Relaxed crystal structures

SrAc2Bi9 (P4/mmm), relaxed in r2SCAN+rVV10:
{"group": "P4/mmm", "cell": {"a": 5.029, "c": 15.262}, "sites": [["Sr", "1a", 0, 0, 0], ["Ac", "2g", 0, 0, 0.3338], ["Bi", "1c", 0.5, 0.5, 0], ["Bi", "2e", 0, 0.5, 0.5], ["Bi", "2h", 0.5, 0.5, 0.3319], ["Bi", "4i", 0, 0.5, 0.1637]]}

Sr3Ca2Bi3 (P63/mcm), relaxed in r2SCAN+rVV10:
{"group": "P6_3/mcm", "cell": {"a": 9.513, "c": 7.194}, "sites": [["Sr", "6g", 0.252, 0, 0.25], ["Ca", "4d", "1/3", "2/3", 0], ["Bi", "6g", 0.6069, 0, 0.25]]}

Sr5Au2Bi5 (C2/m), relaxed in r2SCAN+rVV10:
{"group": "C2/m", "cell": {"a": 17.237, "b": 4.735, "c": 12.807, "beta": 131.46}, "sites": [["Sr", "2a", 0, 0, 0], ["Sr", "4i", 0.1066, 0, 0.4093], ["Sr", "4i", 0.1929, 0, 0.8153], ["Au", "4i", 0.3616, 0, 0.7499], ["Bi", "2d", 0, 0.5, 0.5], ["Bi", "4i", 0.2545, 0, 0.3214], ["Bi", "4i", 0.4326, 0, 0.1411]]}

SrAcIn4Bi4 (P-3m1), relaxed in r2SCAN+rVV10:
{"group": "P-3m1", "cell": {"a": 4.751, "c": 18.667}, "sites": [["Sr", "1a", 0, 0, 0], ["Ac", "1b", 0, 0, 0.5], ["In", "2d", "1/3", "2/3", 0.1744], ["In", "2d", "1/3", "2/3", 0.3256], ["Bi", "2d", "1/3", "2/3", 0.6115], ["Bi", "2d", "1/3", "2/3", 0.8886]]}

SrAcBi6 (P4/mmm), relaxed in r2SCAN+rVV10:
{"group": "P4/mmm", "cell": {"a": 5.03, "c": 10.127}, "sites": [["Sr", "1a", 0, 0, 0], ["Ac", "1b", 0, 0, 0.5], ["Bi", "1c", 0.5, 0.5, 0], ["Bi", "1d", 0.5, 0.5, 0.5], ["Bi", "4i", 0, 0.5, 0.2461]]}

SrIn2Bi2 (P63/mmc), relaxed in PBEsol:
{"group": "P6_3/mmc", "cell": {"a": 4.646, "c": 18.895}, "sites": [["Sr", "2a", 0, 0, 0], ["In", "4f", "1/3", "2/3", 0.1759], ["Bi", "4f", "1/3", "2/3", 0.6101]]}
